Relaxed structures from a DFT study of Nb on W's site in free-standing monolayer 2H-WS2

They can include metastable forms and reference structures, such as a clean host or a free molecule. Learned potentials proposed many of the starting structures, and made any amorphous part.

A slab (NbS72W35, charge -1), relaxed in HSE06:
108
Lattice="18.9535 0 0 -9.4768 16.4142 0 0 0 19" pbc="T T F"
S 3.159 1.823 7.949
S 6.319 1.823 7.944
S 9.476 1.824 7.942
S 12.635 1.823 7.941
S 15.796 1.824 7.945
S 0.001 1.863 7.926
S -1.582 4.57 7.942
S 1.583 4.57 7.943
S 4.738 4.56 7.945
S 7.897 4.559 7.943
S 11.056 4.56 7.942
S 14.215 4.561 7.941
S -3.158 7.299 7.941
S 0 7.299 7.942
S 3.159 7.298 7.942
S 6.317 7.295 7.943
S 9.476 7.295 7.943
S 12.636 7.296 7.942
S -4.735 10.029 7.941
S -1.578 10.031 7.941
S 1.578 10.031 7.941
S 4.735 10.029 7.941
S 7.897 10.03 7.943
S 11.057 10.031 7.943
S -6.309 12.759 7.943
S -3.155 12.764 7.941
S 0 12.765 7.94
S 3.155 12.764 7.939
S 6.311 12.759 7.94
S 9.478 12.767 7.946
S -7.861 15.482 7.926
S -4.727 15.499 7.943
S -1.577 15.5 7.941
S 1.576 15.5 7.939
S 4.728 15.499 7.939
S 7.865 15.483 7.924
Nb 0.001 0 9.5
W 1.583 2.75 9.502
W 4.739 2.736 9.502
W 7.898 2.735 9.501
W 11.056 2.735 9.498
W 14.215 2.736 9.498
W -1.582 2.75 9.499
W -3.16 5.479 9.499
W 0 5.479 9.501
W 3.16 5.478 9.502
W 6.318 5.472 9.501
W 9.477 5.471 9.5
W 12.636 5.472 9.499
W -4.737 8.208 9.499
W -1.579 8.21 9.5
W 1.579 8.21 9.5
W 4.737 8.208 9.5
W 7.897 8.207 9.5
W 11.056 8.207 9.5
W -6.312 10.938 9.5
W -3.156 10.941 9.5
W 0 10.943 9.499
W 3.156 10.942 9.499
W 6.312 10.938 9.499
W 9.477 10.942 9.5
W -7.886 13.668 9.501
W -4.731 13.674 9.501
W -1.576 13.676 9.499
W 1.577 13.676 9.498
W 4.732 13.675 9.497
W 7.887 13.669 9.499
W -6.303 16.409 9.502
W -3.151 16.411 9.501
W 0 16.412 9.499
W 3.152 16.411 9.497
W 6.304 16.41 9.497
S 3.159 1.823 11.056
S 6.32 1.823 11.058
S 9.478 1.823 11.056
S 12.635 1.823 11.054
S 15.795 1.823 11.051
S -0.001 1.863 11.075
S -1.583 4.57 11.058
S 1.582 4.57 11.06
S 4.738 4.561 11.059
S 7.898 4.559 11.058
S 11.057 4.559 11.056
S 14.215 4.56 11.055
S -3.159 7.299 11.058
S 0 7.3 11.059
S 3.158 7.299 11.059
S 6.317 7.296 11.058
S 9.477 7.295 11.057
S 12.636 7.295 11.057
S -4.735 10.029 11.058
S -1.578 10.032 11.058
S 1.579 10.032 11.058
S 4.735 10.03 11.058
S 7.896 10.031 11.057
S 11.057 10.03 11.057
S -6.309 12.758 11.059
S -3.154 12.764 11.059
S 0.001 12.765 11.057
S 3.156 12.765 11.056
S 6.31 12.76 11.056
S 9.476 12.767 11.053
S -7.863 15.482 11.076
S -4.727 15.499 11.06
S -1.575 15.5 11.058
S 1.577 15.5 11.056
S 4.728 15.499 11.055
S 7.863 15.483 11.073

A slab (NbS72W35, charge -2, net moment 1 μB), relaxed in r2SCAN+rVV10:
108
Lattice="19.0199 0 0 -9.5099 16.4717 0 0 0 19" pbc="T T F"
S 3.169 1.829 7.941
S 6.34 1.829 7.94
S 9.51 1.829 7.94
S 12.68 1.83 7.941
S 15.851 1.83 7.943
S 0 1.871 7.92
S -1.587 4.587 7.939
S 1.587 4.586 7.938
S 4.754 4.575 7.94
S 7.925 4.575 7.94
S 11.094 4.576 7.94
S 14.265 4.575 7.941
S -3.171 7.325 7.939
S -0.001 7.324 7.939
S 3.17 7.324 7.938
S 6.339 7.321 7.94
S 9.509 7.32 7.94
S 12.68 7.321 7.94
S -4.753 10.063 7.939
S -1.583 10.066 7.939
S 1.584 10.067 7.939
S 4.752 10.064 7.939
S 7.924 10.067 7.941
S 11.094 10.067 7.941
S -6.332 12.804 7.939
S -3.167 12.808 7.939
S 0.001 12.809 7.94
S 3.167 12.81 7.94
S 6.331 12.805 7.94
S 9.509 12.813 7.943
S -7.889 15.535 7.921
S 7.89 15.537 7.922
S -4.743 15.551 7.938
S -1.58 15.554 7.939
S 1.582 15.555 7.939
S 4.745 15.554 7.94
Nb 0.001 0 9.5
W 9.51 -0.001 9.5
W 4.753 2.743 9.498
W 7.925 2.744 9.499
W 11.093 2.745 9.5
W 14.267 2.745 9.5
W -1.588 2.76 9.5
W 1.589 2.759 9.499
W -3.17 5.497 9.499
W 0 5.498 9.499
W 3.17 5.497 9.499
W 6.339 5.491 9.499
W 9.51 5.49 9.499
W 12.679 5.491 9.499
W -4.755 8.237 9.499
W -1.585 8.237 9.499
W 1.584 8.237 9.499
W 4.754 8.236 9.499
W 7.924 8.236 9.499
W 11.095 8.236 9.499
W -6.335 10.977 9.499
W -3.168 10.979 9.499
W 0 10.98 9.5
W 3.168 10.98 9.5
W 6.334 10.979 9.5
W 9.509 10.984 9.5
W -7.915 13.716 9.499
W -4.748 13.721 9.499
W -1.583 13.724 9.5
W 1.584 13.725 9.5
W 4.748 13.724 9.501
W 7.914 13.717 9.501
W -6.325 16.467 9.499
W -3.163 16.467 9.499
W 3.164 16.468 9.5
W 6.326 16.469 9.501
S 3.17 1.829 11.056
S 6.339 1.829 11.057
S 9.509 1.829 11.059
S 12.68 1.831 11.059
S 15.851 1.831 11.057
S 0.001 1.871 11.078
S -1.587 4.587 11.06
S 1.587 4.586 11.06
S 4.754 4.574 11.057
S 7.925 4.575 11.058
S 11.094 4.576 11.059
S 14.265 4.576 11.058
S -3.171 7.325 11.06
S 0 7.324 11.06
S 3.17 7.324 11.06
S 6.339 7.321 11.058
S 9.509 7.32 11.059
S 12.68 7.321 11.059
S -4.753 10.063 11.06
S -1.583 10.066 11.06
S 1.583 10.066 11.06
S 4.752 10.063 11.06
S 7.924 10.067 11.058
S 11.094 10.067 11.058
S -6.332 12.804 11.06
S -3.167 12.808 11.06
S 0 12.808 11.06
S 3.167 12.809 11.061
S 6.331 12.805 11.061
S 9.51 12.813 11.057
S -7.888 15.536 11.078
S 7.891 15.537 11.08
S -4.744 15.552 11.06
S -1.581 15.554 11.06
S 1.581 15.556 11.061
S 4.744 15.554 11.062

A slab (NbS72W35, charge +1), relaxed in rev-vdW-DF2:
108
Lattice="19.0394 0 0 -9.5197 16.4886 0 0 0 19" pbc="T T F"
S 3.179 1.839 7.926
S 6.356 1.83 7.925
S 9.516 1.83 7.926
S 12.69 1.837 7.927
S 15.877 1.826 7.937
S -0.006 1.873 7.917
S -1.59 4.61 7.919
S 1.596 4.594 7.926
S 4.759 4.58 7.928
S 7.935 4.584 7.926
S 11.109 4.579 7.928
S 14.274 4.58 7.927
S -3.171 7.333 7.927
S -0.002 7.335 7.926
S 3.175 7.339 7.923
S 6.35 7.326 7.927
S 9.517 7.325 7.926
S 12.693 7.332 7.926
S -4.758 10.072 7.925
S -1.585 10.081 7.926
S 1.588 10.075 7.926
S 4.752 10.07 7.923
S 7.932 10.077 7.928
S 11.113 10.07 7.925
S -6.336 12.818 7.93
S -3.162 12.818 7.924
S -0.003 12.82 7.926
S 3.167 12.823 7.926
S 6.339 12.81 7.927
S 9.516 12.816 7.926
S -7.887 15.546 7.902
S -4.749 15.567 7.93
S -1.581 15.573 7.925
S 1.584 15.568 7.927
S 4.732 15.561 7.919
S 7.894 15.557 7.918
W 3.185 0.011 9.5
W 12.686 0.006 9.503
W 4.771 2.743 9.502
W 11.1 2.744 9.504
W 14.288 2.743 9.502
W -1.583 2.798 9.5
W 1.584 2.757 9.5
W 7.935 2.755 9.503
W 0.005 5.503 9.502
W 3.177 5.516 9.502
W 6.344 5.494 9.503
W 9.524 5.494 9.504
W 12.693 5.504 9.504
W 15.857 5.499 9.502
W -4.756 8.243 9.504
W 1.584 8.245 9.503
W 4.763 8.242 9.503
W 7.934 8.247 9.503
W 11.101 8.239 9.504
W -1.585 8.255 9.504
W -6.341 10.989 9.503
W -3.174 10.989 9.504
W 0.004 10.99 9.504
W 3.172 10.994 9.503
W 6.332 10.98 9.502
W 9.53 10.985 9.502
W -4.74 13.729 9.502
W -1.584 13.743 9.504
W 1.578 13.734 9.504
W 4.756 13.733 9.502
W 7.924 13.738 9.5
W 11.102 13.725 9.501
Nb -9.484 16.468 9.5
W -3.167 16.485 9.503
W 0.003 16.486 9.504
W 6.305 16.461 9.501
S 3.178 1.839 11.075
S 6.354 1.83 11.08
S 9.516 1.83 11.081
S 12.692 1.837 11.079
S 15.878 1.825 11.064
S -0.006 1.873 11.082
S -1.59 4.609 11.084
S 1.596 4.592 11.076
S 4.758 4.58 11.077
S 7.934 4.584 11.081
S 11.11 4.578 11.079
S 14.275 4.579 11.078
S -3.171 7.332 11.079
S -0.002 7.334 11.08
S 3.175 7.338 11.083
S 6.35 7.326 11.08
S 9.517 7.325 11.081
S 12.693 7.332 11.081
S -4.758 10.072 11.082
S -1.585 10.081 11.082
S 1.589 10.075 11.081
S 4.753 10.07 11.083
S 7.933 10.078 11.077
S 11.112 10.071 11.08
S -6.338 12.819 11.074
S -3.164 12.819 11.083
S -0.003 12.82 11.082
S 3.168 12.823 11.08
S 6.34 12.811 11.077
S 9.516 12.817 11.075
S -7.888 15.546 11.098
S -4.751 15.568 11.074
S -1.582 15.573 11.082
S 1.585 15.569 11.079
S 4.734 15.561 11.084
S 7.895 15.558 11.083

A slab (NbS162W80, charge +1), relaxed in r2SCAN+rVV10:
243
Lattice="28.5298 0 0 -14.2649 24.7075 0 0 0 19" pbc="T T F"
S 3.178 1.837 7.946
S 6.353 1.831 7.939
S 9.516 1.831 7.937
S 12.683 1.832 7.935
S 15.848 1.831 7.936
S 19.011 1.83 7.936
S 22.18 1.834 7.94
S -0.003 1.884 7.939
S -1.592 4.612 7.939
S 1.595 4.604 7.941
S 4.76 4.584 7.941
S 7.931 4.58 7.936
S 11.099 4.577 7.936
S 14.264 4.576 7.935
S 17.432 4.578 7.936
S 20.601 4.578 7.938
S 23.767 4.582 7.94
S -3.174 7.338 7.938
S 0 7.342 7.937
S 3.175 7.341 7.935
S 6.345 7.327 7.937
S 9.512 7.322 7.936
S 12.681 7.322 7.935
S 15.85 7.321 7.936
S 19.016 7.322 7.936
S 22.186 7.328 7.936
S -4.758 10.073 7.935
S -1.586 10.079 7.935
S 1.588 10.078 7.936
S 4.757 10.073 7.935
S 7.927 10.069 7.935
S 11.097 10.065 7.935
S 14.264 10.064 7.935
S 17.434 10.066 7.935
S 20.604 10.067 7.936
S -6.339 12.813 7.935
S -3.169 12.815 7.935
S 0 12.817 7.935
S 3.17 12.816 7.935
S 6.341 12.811 7.935
S 9.509 12.808 7.935
S 12.68 12.808 7.936
S 15.851 12.807 7.936
S 19.02 12.808 7.935
S -7.919 15.55 7.935
S 11.094 15.548 7.937
S 14.264 15.549 7.936
S -4.752 15.554 7.935
S -1.583 15.558 7.935
S 1.585 15.557 7.935
S 4.751 15.554 7.935
S 7.92 15.551 7.935
S 17.438 15.551 7.937
S -9.498 18.289 7.936
S -6.33 18.296 7.936
S -3.164 18.298 7.935
S 0 18.3 7.935
S 3.165 18.3 7.935
S 6.331 18.294 7.936
S 9.495 18.287 7.935
S 12.675 18.294 7.941
S 15.856 18.291 7.939
S -11.075 21.029 7.944
S -7.906 21.036 7.936
S -4.745 21.042 7.936
S -1.581 21.046 7.935
S 1.583 21.044 7.935
S 4.743 21.041 7.935
S 7.907 21.037 7.937
S 11.076 21.024 7.942
S 14.263 21.037 7.946
S -12.63 23.763 7.931
S -9.484 23.784 7.944
S -6.322 23.789 7.936
S -3.161 23.791 7.935
S -0.001 23.791 7.935
S 3.162 23.792 7.935
S 6.324 23.787 7.938
S 9.475 23.78 7.939
S 12.632 23.768 7.94
S 25.361 1.83 7.951
W 3.196 0.002 9.5
W 9.523 -0.002 9.499
W 12.684 0.002 9.499
W 15.845 -0.001 9.499
W 19.01 -0.001 9.499
W 22.169 0.003 9.5
W 4.768 2.746 9.5
W 11.098 2.746 9.499
W 14.266 2.746 9.499
W 17.431 2.749 9.499
W 20.593 2.745 9.499
W 23.776 2.745 9.5
W -1.588 2.793 9.5
W 1.585 2.769 9.5
W 7.934 2.751 9.499
W 0.005 5.513 9.5
W 3.179 5.518 9.499
W 6.345 5.496 9.499
W 9.516 5.492 9.499
W 12.682 5.494 9.499
W 15.847 5.491 9.499
W 19.017 5.492 9.499
W 22.184 5.5 9.499
W 25.346 5.507 9.5
W -4.759 8.245 9.499
W 4.761 8.245 9.499
W 7.929 8.241 9.499
W 11.096 8.235 9.499
W 14.266 8.235 9.499
W 17.433 8.238 9.499
W 20.6 8.238 9.499
W -1.587 8.256 9.499
W 1.586 8.25 9.499
W -6.342 10.986 9.499
W -3.173 10.987 9.499
W 0.002 10.989 9.499
W 3.173 10.991 9.499
W 6.342 10.983 9.499
W 9.513 10.979 9.499
W 12.681 10.98 9.499
W 15.848 10.978 9.499
W 19.02 10.979 9.499
W -7.925 13.722 9.499
W -4.753 13.726 9.499
W -1.584 13.731 9.499
W 1.584 13.728 9.499
W 4.756 13.726 9.499
W 7.924 13.724 9.499
W 11.092 13.72 9.499
W 14.267 13.72 9.499
W 17.436 13.723 9.499
W -9.501 16.461 9.499
W -6.335 16.468 9.499
W -3.168 16.469 9.499
W 0.001 16.471 9.499
W 3.168 16.471 9.499
W 6.333 16.465 9.499
W 9.506 16.46 9.499
W 12.678 16.465 9.499
W 15.849 16.461 9.499
W -11.082 19.202 9.5
W -7.915 19.206 9.499
W -4.745 19.211 9.499
W -1.582 19.217 9.499
W 1.581 19.214 9.499
W 4.749 19.212 9.499
W 7.913 19.208 9.499
W 11.076 19.196 9.5
W 14.271 19.205 9.5
W -12.669 21.938 9.5
W -9.484 21.947 9.5
W 9.493 21.947 9.5
W -6.326 21.959 9.499
W -3.164 21.96 9.499
W 0.002 21.961 9.499
W 3.164 21.962 9.499
W 6.322 21.954 9.499
W 12.659 21.95 9.5
Nb -14.242 24.694 9.5
W -7.906 24.704 9.5
W 11.052 24.686 9.5
S 25.361 1.83 11.049
S 3.179 1.837 11.053
S 6.353 1.831 11.06
S 9.517 1.831 11.061
S 12.683 1.832 11.063
S 15.848 1.831 11.062
S 19.011 1.83 11.063
S 22.18 1.834 11.06
S -0.003 1.884 11.06
S -1.592 4.613 11.061
S 1.595 4.604 11.058
S 4.76 4.584 11.058
S 7.931 4.58 11.062
S 11.099 4.577 11.062
S 14.264 4.576 11.063
S 17.432 4.578 11.063
S 20.601 4.578 11.061
S 23.767 4.582 11.06
S -3.174 7.338 11.061
S 0 7.342 11.062
S 3.176 7.341 11.064
S 6.345 7.327 11.062
S 9.512 7.322 11.062
S 12.681 7.322 11.063
S 15.85 7.321 11.062
S 19.016 7.322 11.063
S 22.185 7.328 11.063
S -4.759 10.073 11.063
S -1.586 10.08 11.064
S 1.588 10.078 11.062
S 4.757 10.073 11.063
S 7.928 10.069 11.063
S 11.097 10.065 11.062
S 14.264 10.064 11.063
S 17.434 10.066 11.063
S 20.604 10.067 11.062
S -6.339 12.813 11.063
S -3.169 12.815 11.063
S 0 12.817 11.063
S 3.17 12.817 11.063
S 6.341 12.811 11.063
S 9.509 12.808 11.063
S 12.68 12.808 11.062
S 15.851 12.807 11.062
S 19.02 12.808 11.063
S -7.919 15.55 11.063
S 11.094 15.548 11.062
S 14.264 15.549 11.062
S -4.752 15.554 11.063
S -1.583 15.558 11.063
S 1.585 15.557 11.063
S 4.751 15.554 11.063
S 7.92 15.551 11.063
S 17.438 15.551 11.062
S -9.498 18.288 11.062
S -6.33 18.296 11.062
S -3.164 18.298 11.063
S 0 18.3 11.063
S 3.165 18.299 11.063
S 6.331 18.294 11.063
S 9.495 18.287 11.064
S 12.675 18.293 11.058
S 15.856 18.29 11.06
S -11.075 21.029 11.056
S -7.905 21.036 11.063
S -4.745 21.042 11.062
S -1.581 21.046 11.063
S 1.583 21.044 11.063
S 4.743 21.041 11.064
S 7.907 21.037 11.062
S 11.075 21.024 11.058
S 14.264 21.036 11.054
S -12.63 23.763 11.069
S -9.484 23.784 11.056
S -6.322 23.789 11.062
S -3.161 23.79 11.063
S -0.001 23.791 11.063
S 3.162 23.792 11.063
S 6.323 23.787 11.061
S 9.474 23.78 11.061
S 12.632 23.768 11.061

A slab (NbS72W35, net moment 1 μB), relaxed in rev-vdW-DF2:
108
Lattice="19.0394 0 0 -9.5197 16.4886 0 0 0 19" pbc="T T F"
S 3.175 1.835 7.926
S 6.351 1.831 7.923
S 9.518 1.831 7.923
S 12.693 1.834 7.924
S 15.874 1.827 7.933
S -0.003 1.871 7.912
S -1.589 4.601 7.918
S 1.593 4.591 7.923
S 4.759 4.58 7.925
S 7.934 4.582 7.923
S 11.108 4.579 7.924
S 14.278 4.58 7.924
S -3.172 7.332 7.923
S 0 7.333 7.922
S 3.174 7.335 7.921
S 6.348 7.327 7.924
S 9.519 7.327 7.923
S 12.693 7.33 7.923
S -4.757 10.074 7.922
S -1.585 10.079 7.921
S 1.587 10.076 7.922
S 4.755 10.073 7.921
S 7.933 10.077 7.925
S 11.11 10.073 7.923
S -6.339 12.818 7.926
S -3.167 12.821 7.921
S -0.001 12.822 7.921
S 3.169 12.822 7.923
S 6.34 12.814 7.924
S 9.518 12.821 7.927
S -7.893 15.549 7.903
S -4.751 15.569 7.925
S -1.583 15.572 7.922
S 1.584 15.57 7.923
S 4.741 15.564 7.919
S 7.897 15.555 7.913
W 3.184 0.002 9.5
W 12.687 0.001 9.499
W 4.765 2.745 9.499
W 11.104 2.746 9.499
W 14.283 2.746 9.499
W -1.584 2.784 9.5
W 1.588 2.76 9.5
W 7.934 2.75 9.499
W -3.177 5.501 9.499
W 0.002 5.503 9.499
W 3.175 5.509 9.499
W 6.346 5.496 9.499
W 9.521 5.495 9.499
W 12.694 5.5 9.499
W -4.757 8.244 9.499
W 1.586 8.246 9.499
W 4.76 8.244 9.499
W 7.933 8.245 9.499
W 11.105 8.242 9.499
W -1.585 8.251 9.499
W -6.341 10.988 9.499
W -3.171 10.991 9.499
W 0.002 10.992 9.499
W 3.171 10.992 9.499
W 6.337 10.984 9.5
W 9.525 10.989 9.5
W -4.747 13.733 9.499
W -1.584 13.74 9.499
W 1.581 13.736 9.499
W 4.755 13.735 9.5
W 7.924 13.733 9.5
W 11.11 13.729 9.5
Nb -9.5 16.477 9.5
W -3.167 16.486 9.499
W 0.001 16.487 9.499
W 6.317 16.469 9.5
S 3.175 1.835 11.073
S 6.351 1.831 11.075
S 9.518 1.831 11.075
S 12.692 1.834 11.074
S 15.873 1.828 11.066
S -0.003 1.872 11.087
S -1.589 4.601 11.08
S 1.593 4.592 11.075
S 4.759 4.58 11.073
S 7.934 4.582 11.075
S 11.108 4.579 11.074
S 14.278 4.58 11.074
S -3.172 7.332 11.075
S 0 7.334 11.075
S 3.174 7.335 11.077
S 6.348 7.327 11.075
S 9.519 7.327 11.075
S 12.693 7.33 11.075
S -4.757 10.074 11.076
S -1.585 10.079 11.076
S 1.587 10.076 11.075
S 4.754 10.072 11.077
S 7.933 10.076 11.074
S 11.11 10.073 11.076
S -6.338 12.818 11.074
S -3.166 12.821 11.077
S -0.001 12.822 11.076
S 3.168 12.822 11.076
S 6.339 12.813 11.075
S 9.518 12.821 11.074
S -7.892 15.549 11.097
S -4.75 15.569 11.073
S -1.583 15.571 11.076
S 1.584 15.569 11.075
S 4.74 15.564 11.081
S 7.897 15.555 11.088

A slab (NbS162W80, net moment 1 μB), relaxed in r2SCAN+rVV10:
243
Lattice="28.5298 0 0 -14.2649 24.7075 0 0 0 19" pbc="T T F"
S 3.174 1.832 7.947
S 6.348 1.831 7.939
S 9.515 1.831 7.936
S 12.682 1.831 7.936
S 15.848 1.831 7.936
S 19.015 1.83 7.936
S 22.182 1.831 7.939
S 25.356 1.832 7.947
S 0 1.886 7.937
S -1.592 4.606 7.94
S 1.592 4.606 7.94
S 4.76 4.582 7.939
S 7.929 4.578 7.937
S 11.097 4.576 7.936
S 14.265 4.576 7.935
S 17.433 4.576 7.936
S 20.601 4.577 7.937
S 23.771 4.582 7.939
S -3.174 7.337 7.936
S 0 7.34 7.936
S 3.174 7.337 7.936
S 6.343 7.325 7.937
S 9.512 7.322 7.936
S 12.681 7.321 7.935
S 15.849 7.321 7.935
S 19.018 7.322 7.936
S 22.187 7.325 7.936
S -4.757 10.072 7.935
S -1.586 10.076 7.936
S 1.587 10.076 7.936
S 4.757 10.072 7.936
S 7.926 10.067 7.936
S 11.096 10.066 7.936
S 14.265 10.065 7.935
S 17.434 10.066 7.935
S 20.604 10.067 7.936
S -6.339 12.812 7.935
S -3.17 12.815 7.935
S 0 12.816 7.935
S 3.17 12.815 7.936
S 6.34 12.812 7.936
S 9.51 12.809 7.936
S 12.68 12.809 7.936
S 15.85 12.809 7.936
S 19.02 12.809 7.936
S -7.92 15.552 7.935
S -4.752 15.555 7.935
S -1.584 15.557 7.935
S 1.584 15.557 7.935
S 4.752 15.555 7.936
S 7.921 15.551 7.936
S 11.093 15.551 7.936
S 14.265 15.552 7.937
S 17.437 15.552 7.936
S -9.498 18.29 7.936
S -6.331 18.296 7.936
S -3.166 18.299 7.935
S 0 18.301 7.935
S 3.166 18.299 7.935
S 6.331 18.296 7.936
S 9.498 18.29 7.936
S 12.677 18.294 7.939
S 15.853 18.295 7.939
S -11.072 21.026 7.941
S -7.908 21.037 7.936
S -4.745 21.043 7.936
S -1.582 21.045 7.935
S 1.582 21.045 7.935
S 4.746 21.043 7.936
S 7.908 21.037 7.936
S 11.072 21.026 7.941
S 14.265 21.042 7.947
S -12.631 23.763 7.936
S -9.481 23.783 7.94
S -6.324 23.788 7.936
S -3.163 23.791 7.935
S 0 23.792 7.935
S 3.164 23.791 7.935
S 6.324 23.788 7.936
S 9.48 23.783 7.94
S 12.631 23.764 7.937
Nb 0.002 -0.001 9.5
W 9.52 -0.001 9.499
W 12.683 0 9.499
W 15.847 0 9.499
W 19.01 -0.001 9.499
W 4.759 2.748 9.5
W 7.932 2.747 9.499
W 11.099 2.746 9.499
W 14.265 2.746 9.498
W 17.432 2.746 9.499
W 20.599 2.747 9.499
W 23.771 2.748 9.5
W -1.59 2.778 9.5
W 1.591 2.777 9.5
W -3.178 5.51 9.5
W 0 5.514 9.5
W 3.178 5.51 9.5
W 6.345 5.495 9.499
W 9.513 5.492 9.499
W 12.681 5.491 9.498
W 15.849 5.491 9.498
W 19.017 5.492 9.499
W 22.185 5.495 9.499
W -4.759 8.245 9.499
W 4.759 8.245 9.5
W 7.928 8.238 9.499
W 11.096 8.236 9.499
W 14.265 8.236 9.498
W 17.434 8.236 9.498
W 20.602 8.238 9.499
W -1.587 8.25 9.499
W 1.587 8.25 9.499
W -6.341 10.984 9.499
W -3.171 10.987 9.499
W 0 10.989 9.499
W 3.172 10.987 9.499
W 6.342 10.984 9.499
W 9.511 10.98 9.499
W 12.68 10.98 9.499
W 15.85 10.98 9.498
W 19.019 10.98 9.498
W -7.923 13.724 9.499
W -4.754 13.727 9.499
W -1.585 13.729 9.499
W 1.585 13.729 9.499
W 4.754 13.727 9.499
W 7.924 13.724 9.499
W 11.094 13.723 9.499
W 14.265 13.723 9.499
W 17.436 13.723 9.499
W -9.504 16.463 9.499
W -6.335 16.467 9.499
W -3.167 16.47 9.499
W 0 16.472 9.499
W 3.168 16.47 9.499
W 6.336 16.467 9.499
W 9.504 16.464 9.499
W 12.678 16.465 9.5
W 15.852 16.465 9.499
W -11.082 19.2 9.5
W -7.913 19.208 9.499
W -4.748 19.213 9.499
W -1.583 19.215 9.499
W 1.583 19.215 9.499
W 4.748 19.213 9.499
W 7.914 19.208 9.5
W 11.082 19.2 9.5
W 14.265 19.211 9.5
W -12.655 21.941 9.5
W 12.656 21.941 9.5
W -9.489 21.95 9.5
W -6.326 21.957 9.499
W -3.164 21.96 9.499
W 0 21.961 9.499
W 3.164 21.96 9.499
W 6.327 21.957 9.499
W 9.489 21.95 9.5
W -11.065 24.697 9.5
W -7.904 24.705 9.5
W 7.904 24.705 9.5
W 11.064 24.696 9.5
S 3.174 1.832 11.053
S 6.348 1.831 11.06
S 9.516 1.831 11.062
S 12.682 1.831 11.061
S 15.848 1.831 11.061
S 19.014 1.831 11.062
S 22.182 1.831 11.06
S 25.356 1.832 11.053
S 0 1.887 11.063
S -1.592 4.606 11.06
S 1.592 4.606 11.059
S 4.76 4.582 11.06
S 7.929 4.578 11.061
S 11.097 4.577 11.061
S 14.265 4.576 11.061
S 17.433 4.577 11.061
S 20.601 4.578 11.061
S 23.77 4.582 11.06
S -3.174 7.337 11.063
S 0 7.341 11.063
S 3.174 7.337 11.063
S 6.343 7.326 11.062
S 9.512 7.322 11.062
S 12.681 7.321 11.061
S 15.849 7.321 11.061
S 19.018 7.322 11.061
S 22.187 7.325 11.062
S -4.757 10.073 11.062
S -1.586 10.077 11.063
S 1.586 10.077 11.062
S 4.757 10.073 11.063
S 7.927 10.067 11.062
S 11.096 10.065 11.061
S 14.265 10.065 11.061
S 17.434 10.065 11.061
S 20.604 10.067 11.061
S -6.339 12.811 11.062
S -3.17 12.815 11.062
S 0 12.816 11.062
S 3.17 12.815 11.062
S 6.34 12.812 11.062
S 9.51 12.809 11.062
S 12.68 12.809 11.062
S 15.85 12.809 11.061
S 19.021 12.809 11.061
S -7.92 15.551 11.062
S -4.752 15.555 11.062
S -1.584 15.557 11.062
S 1.584 15.557 11.062
S 4.752 15.555 11.062
S 7.92 15.551 11.063
S 11.093 15.551 11.062
S 14.265 15.552 11.062
S 17.438 15.551 11.062
S -9.498 18.29 11.063
S -6.331 18.295 11.063
S -3.165 18.299 11.062
S 0 18.301 11.062
S 3.166 18.299 11.062
S 6.331 18.296 11.063
S 9.498 18.29 11.063
S 12.677 18.294 11.061
S 15.854 18.294 11.06
S -11.072 21.026 11.059
S -7.907 21.037 11.063
S -4.745 21.043 11.063
S -1.582 21.045 11.062
S 1.582 21.045 11.062
S 4.745 21.043 11.063
S 7.908 21.037 11.063
S 11.072 21.026 11.06
S 14.265 21.042 11.054
S -12.63 23.764 11.065
S -9.48 23.783 11.059
S -6.324 23.788 11.063
S -3.163 23.791 11.062
S 0 23.792 11.062
S 3.163 23.791 11.062
S 6.324 23.788 11.063
S 9.48 23.783 11.06
S 12.631 23.764 11.064
